Relaxed structures: R-3m RbLuS2(0001) on Pmn21 Ag3PS4(100)

10 cells of RbLuS2(0001) on 3 of Ag3PS4(100), with [1-100] along [010]; the film is strained by +0.2% and −1.4% in the plane and +0.8% along its normal. The learned potential PET-MAD placed the film on the substrate, for up to three pairs of terminations. DFT then relaxed up to 6 Å on each side of the interface, with the rest of the substrate held and the rest of the film rigid, and the same atoms of each slab alone.

The interface (54 Ag, 30 Lu, 18 P, 30 Rb and 132 S atoms), relaxed in r2SCAN+rVV10:
264
Lattice="0 6.8547 0 -19.4661 0 0 0 0 60.48" pbc="T T F"
S -17.16 4.721 6.981
S -10.672 4.721 6.981
S -4.183 4.721 6.981
Ag -16.828 2.482 7.595
Ag -10.339 2.482 7.595
Ag -3.85 2.482 7.595
S -14.209 5.432 8.313
S -7.72 5.432 8.313
S -1.231 5.432 8.313
P -16.23 5.496 8.603
P -9.741 5.496 8.603
P -3.252 5.496 8.603
S -17.081 0.536 8.862
S -10.592 0.536 8.862
S -4.103 0.536 8.862
Ag -13.18 0.552 9.282
Ag -6.692 0.552 9.282
Ag -0.203 0.552 9.282
Ag -15.918 2.122 10.445
Ag -9.43 2.122 10.445
Ag -2.941 2.122 10.445
S -16.779 4.559 10.386
S -10.29 4.559 10.386
S -3.801 4.559 10.386
Ag -19.328 4.883 10.554
Ag -12.839 4.883 10.554
Ag -6.35 4.883 10.554
S -13.479 2.406 10.869
S -6.99 2.406 10.869
S -0.501 2.406 10.869
P -19.299 1.339 12.522
S -17.26 1.321 12.522
P -12.811 1.339 12.522
S -10.771 1.321 12.522
P -6.322 1.339 12.522
S -4.282 1.321 12.522
Ag -16.243 5.852 12.522
Ag -9.754 5.852 12.522
Ag -3.265 5.852 12.522
S -13.677 6.331 12.522
S -7.188 6.331 12.522
S -0.699 6.331 12.522
S -13.446 2.363 14.198
S -6.957 2.363 14.198
S -0.468 2.363 14.198
Ag -19.129 4.81 14.209
Ag -12.64 4.81 14.209
Ag -6.152 4.81 14.209
Ag -15.885 2.045 14.614
Ag -9.396 2.045 14.614
Ag -2.907 2.045 14.614
S -16.69 4.492 14.626
S -10.201 4.492 14.626
S -3.712 4.492 14.626
S -16.921 0.523 16.301
S -10.432 0.523 16.301
S -3.943 0.523 16.301
Ag -12.999 1.003 16.301
Ag -6.51 1.003 16.301
Ag -0.021 1.003 16.301
P -16.055 5.516 16.301
S -14.015 5.534 16.301
P -9.566 5.516 16.301
S -7.527 5.534 16.301
P -3.078 5.516 16.301
S -1.038 5.534 16.301
Ag -15.885 2.045 17.988
Ag -9.396 2.045 17.988
Ag -2.907 2.045 17.988
S -16.69 4.492 17.976
S -10.201 4.492 17.976
S -3.712 4.492 17.976
S -13.446 2.363 18.405
S -6.957 2.363 18.405
S -0.468 2.363 18.405
Ag -19.129 4.81 18.393
Ag -12.64 4.81 18.393
Ag -6.152 4.81 18.393
P -19.299 1.339 20.079
S -17.26 1.321 20.079
P -12.811 1.339 20.079
S -10.771 1.321 20.079
P -6.322 1.339 20.079
S -4.282 1.321 20.079
Ag -16.243 5.852 20.079
Ag -9.754 5.852 20.079
Ag -3.265 5.852 20.079
S -13.677 6.331 20.079
S -7.188 6.331 20.079
S -0.699 6.331 20.079
S -13.446 2.363 21.755
S -6.957 2.363 21.755
S -0.468 2.363 21.755
Ag -19.129 4.81 21.766
Ag -12.64 4.81 21.766
Ag -6.152 4.81 21.766
Ag -15.885 2.045 22.171
Ag -9.396 2.045 22.171
Ag -2.907 2.045 22.171
S -16.69 4.492 22.183
S -10.201 4.492 22.183
S -3.712 4.492 22.183
P -9.562 5.52 23.847
S -13.994 5.597 23.836
S -3.948 0.543 23.94
S -16.966 0.559 23.908
S -10.44 0.555 23.897
Ag -6.555 1.016 23.869
Ag -0.126 1.058 23.912
P -16.043 5.525 23.853
S -7.512 5.524 23.859
P -3.046 5.491 23.868
S -0.993 5.522 23.867
Ag -13.041 1.113 23.951
Ag -2.654 2.096 25.33
Ag -15.758 2.083 25.394
S -10.255 4.473 25.509
Ag -9.39 2.049 25.63
S -16.665 4.513 25.572
S -3.655 4.479 25.59
S -6.909 2.388 25.961
S -0.3 2.439 26.049
S -13.398 2.537 26.019
Ag -6.089 4.85 25.982
Ag -12.659 5.048 26.008
Ag -19.094 4.958 26.057
Ag -3.57 6.642 26.917
Ag -10.031 6.415 27.009
Ag -16.499 6.574 26.954
S -7.444 6.39 27.43
S -0.975 6.451 27.55
S -13.855 6.557 27.631
P -6.608 1.43 27.794
P -12.909 1.575 27.807
P -0.033 1.454 27.879
S -10.875 1.582 28.02
S -17.515 1.423 28.318
S -4.653 1.446 28.306
Ag -7.264 4.45 28.723
Ag -0.681 4.508 28.847
Ag -13.219 4.64 28.863
S -7.771 2.229 29.249
S -1.079 2.261 29.416
S -13.718 2.415 29.456
Rb -10.975 0.066 31.165
Rb -14.984 6.74 31.22
Rb -3.182 6.808 31.178
Rb -6.998 6.69 31.296
Rb -18.742 6.807 31.253
S -12.95 1.053 33.32
S -9.018 1.05 33.328
S -1.25 1.06 33.348
S -7.08 4.447 33.348
S -18.77 4.476 33.323
S -14.883 4.467 33.318
S -10.983 4.492 33.275
S -3.193 4.483 33.314
S -5.124 1.049 33.361
S -16.827 1.059 33.368
Lu -10.985 2.229 34.724
Lu -12.927 5.615 34.745
Lu -18.773 2.229 34.765
Lu -14.872 2.223 34.758
Lu -7.085 2.21 34.767
Lu -3.191 2.229 34.759
Lu -16.824 5.611 34.782
Lu -9.041 5.606 34.757
Lu -5.133 5.606 34.785
Lu -1.25 5.616 34.769
S -16.82 3.349 36.234
S -9.048 3.343 36.217
S -5.138 3.343 36.238
S -12.919 3.351 36.212
S -1.25 3.355 36.233
S -18.771 6.787 36.229
S -14.868 6.783 36.221
S -10.985 6.791 36.202
S -7.095 6.775 36.227
S -3.191 6.788 36.23
Rb -16.822 1.087 38.579
Rb -12.928 1.087 38.579
Rb -9.035 1.087 38.579
Rb -5.142 1.087 38.579
Rb -1.249 1.087 38.579
Rb -18.768 4.514 38.579
Rb -14.875 4.514 38.579
Rb -10.982 4.514 38.579
Rb -7.088 4.514 38.579
Rb -3.195 4.514 38.579
S -18.768 2.225 40.958
S -14.875 2.225 40.958
S -10.982 2.225 40.958
S -7.088 2.225 40.958
S -3.195 2.225 40.958
S -16.821 5.653 40.958
S -12.928 5.653 40.958
S -9.035 5.653 40.958
S -5.142 5.653 40.958
S -1.248 5.653 40.958
Lu -16.821 3.371 42.408
Lu -12.928 3.371 42.408
Lu -9.035 3.371 42.408
Lu -5.142 3.371 42.408
Lu -1.248 3.371 42.408
Lu -18.768 6.799 42.408
Lu -14.875 6.799 42.408
Lu -10.982 6.799 42.408
Lu -7.088 6.799 42.408
Lu -3.195 6.799 42.408
S -16.821 1.09 43.858
S -12.928 1.09 43.858
S -9.035 1.09 43.858
S -5.141 1.09 43.858
S -1.248 1.09 43.858
S -18.768 4.517 43.858
S -14.874 4.517 43.858
S -10.981 4.517 43.858
S -7.088 4.517 43.858
S -3.195 4.517 43.858
Rb -18.768 2.229 46.237
Rb -14.875 2.229 46.237
Rb -10.982 2.229 46.237
Rb -7.088 2.229 46.237
Rb -3.195 2.229 46.237
Rb -16.822 5.657 46.237
Rb -12.928 5.657 46.237
Rb -9.035 5.657 46.237
Rb -5.142 5.657 46.237
Rb -1.249 5.657 46.237
S -18.771 6.805 48.549
S -14.878 6.805 48.549
S -10.985 6.805 48.549
S -7.091 6.805 48.549
S -3.198 6.805 48.549
S -16.824 3.395 48.55
S -12.931 3.395 48.55
S -9.038 3.395 48.55
S -5.144 3.395 48.55
S -1.251 3.395 48.55
Lu -16.828 1.123 50.006
Lu -12.935 1.123 50.006
Lu -9.042 1.123 50.006
Lu -5.149 1.123 50.006
Lu -1.255 1.123 50.006
Lu -18.774 4.516 50.029
Lu -14.881 4.516 50.029
Lu -10.988 4.516 50.029
Lu -7.094 4.516 50.029
Lu -3.201 4.516 50.029
S -18.771 2.261 51.47
S -14.878 2.261 51.47
S -10.985 2.261 51.47
S -7.092 2.261 51.47
S -3.198 2.261 51.47
S -16.825 5.683 51.477
S -12.931 5.683 51.477
S -9.038 5.683 51.477
S -5.145 5.683 51.477
S -1.252 5.683 51.477
Rb -18.77 0.004 53.555
Rb -14.877 0.004 53.555
Rb -10.984 0.004 53.555
Rb -7.09 0.004 53.555
Rb -3.197 0.004 53.555

The strained slab of R-3m RbLuS2(0001) alone (30 Lu, 30 Rb and 60 S atoms), relaxed in r2SCAN+rVV10:
120
Lattice="0 6.8547 0 -19.4661 0 0 0 0 35.84" pbc="T T F"
Rb -18.773 6.736 6.807
Rb -14.88 6.736 6.807
Rb -10.986 6.736 6.807
Rb -7.093 6.736 6.807
Rb -3.2 6.736 6.807
S -16.826 1.055 8.836
S -12.933 1.055 8.836
S -9.04 1.055 8.836
S -5.147 1.055 8.836
S -1.254 1.055 8.836
S -18.773 4.471 8.839
S -14.88 4.471 8.839
S -10.986 4.471 8.839
S -7.093 4.471 8.839
S -3.2 4.471 8.839
Lu -18.773 2.223 10.275
Lu -14.88 2.223 10.275
Lu -10.987 2.223 10.275
Lu -7.093 2.223 10.275
Lu -3.2 2.223 10.275
Lu -16.826 5.606 10.297
Lu -12.933 5.606 10.297
Lu -9.04 5.606 10.297
Lu -5.147 5.606 10.297
Lu -1.254 5.606 10.297
S -16.827 3.34 11.736
S -12.933 3.34 11.736
S -9.04 3.34 11.736
S -5.147 3.34 11.736
S -1.254 3.34 11.736
S -18.773 6.787 11.729
S -14.88 6.787 11.729
S -10.987 6.787 11.729
S -7.093 6.787 11.729
S -3.2 6.787 11.729
Rb -16.827 1.082 14.093
Rb -12.933 1.082 14.093
Rb -9.04 1.082 14.093
Rb -5.147 1.082 14.093
Rb -1.254 1.082 14.093
Rb -18.773 4.509 14.093
Rb -14.88 4.509 14.093
Rb -10.987 4.509 14.093
Rb -7.093 4.509 14.093
Rb -3.2 4.509 14.093
S -18.773 2.22 16.473
S -14.88 2.22 16.473
S -10.987 2.22 16.473
S -7.093 2.22 16.473
S -3.2 2.22 16.473
S -16.826 5.648 16.473
S -12.933 5.648 16.473
S -9.04 5.648 16.473
S -5.147 5.648 16.473
S -1.254 5.648 16.473
Lu -16.826 3.366 17.922
Lu -12.933 3.366 17.922
Lu -9.04 3.366 17.922
Lu -5.147 3.366 17.922
Lu -1.254 3.366 17.922
Lu -18.773 6.794 17.922
Lu -14.88 6.794 17.922
Lu -10.987 6.794 17.922
Lu -7.093 6.794 17.922
Lu -3.2 6.794 17.922
S -16.826 1.085 19.373
S -12.933 1.085 19.373
S -9.04 1.085 19.373
S -5.147 1.085 19.373
S -1.253 1.085 19.373
S -18.773 4.512 19.373
S -14.88 4.512 19.373
S -10.986 4.512 19.373
S -7.093 4.512 19.373
S -3.2 4.512 19.373
Rb -18.773 2.224 21.751
Rb -14.88 2.224 21.751
Rb -10.987 2.224 21.751
Rb -7.093 2.224 21.751
Rb -3.2 2.224 21.751
Rb -16.827 5.652 21.751
Rb -12.933 5.652 21.751
Rb -9.04 5.652 21.751
Rb -5.147 5.652 21.751
Rb -1.254 5.652 21.751
S -16.829 3.39 24.065
S -12.936 3.39 24.065
S -9.043 3.39 24.065
S -5.15 3.39 24.065
S -1.256 3.39 24.065
S -18.776 6.8 24.063
S -14.883 6.8 24.063
S -10.99 6.8 24.063
S -7.096 6.8 24.063
S -3.203 6.8 24.063
Lu -16.833 1.118 25.52
Lu -12.94 1.118 25.52
Lu -9.047 1.118 25.52
Lu -5.154 1.118 25.52
Lu -1.26 1.118 25.52
Lu -18.779 4.511 25.543
Lu -14.886 4.511 25.543
Lu -10.993 4.511 25.543
Lu -7.099 4.511 25.543
Lu -3.206 4.511 25.543
S -18.776 2.256 26.984
S -14.883 2.256 26.984
S -10.99 2.256 26.984
S -7.097 2.256 26.984
S -3.204 2.256 26.984
S -16.83 5.678 26.992
S -12.937 5.678 26.992
S -9.043 5.678 26.992
S -5.15 5.678 26.992
S -1.257 5.678 26.992
Rb -18.775 -0.001 29.07
Rb -14.882 -0.001 29.07
Rb -10.989 -0.001 29.07
Rb -7.096 -0.001 29.07
Rb -3.202 -0.001 29.07
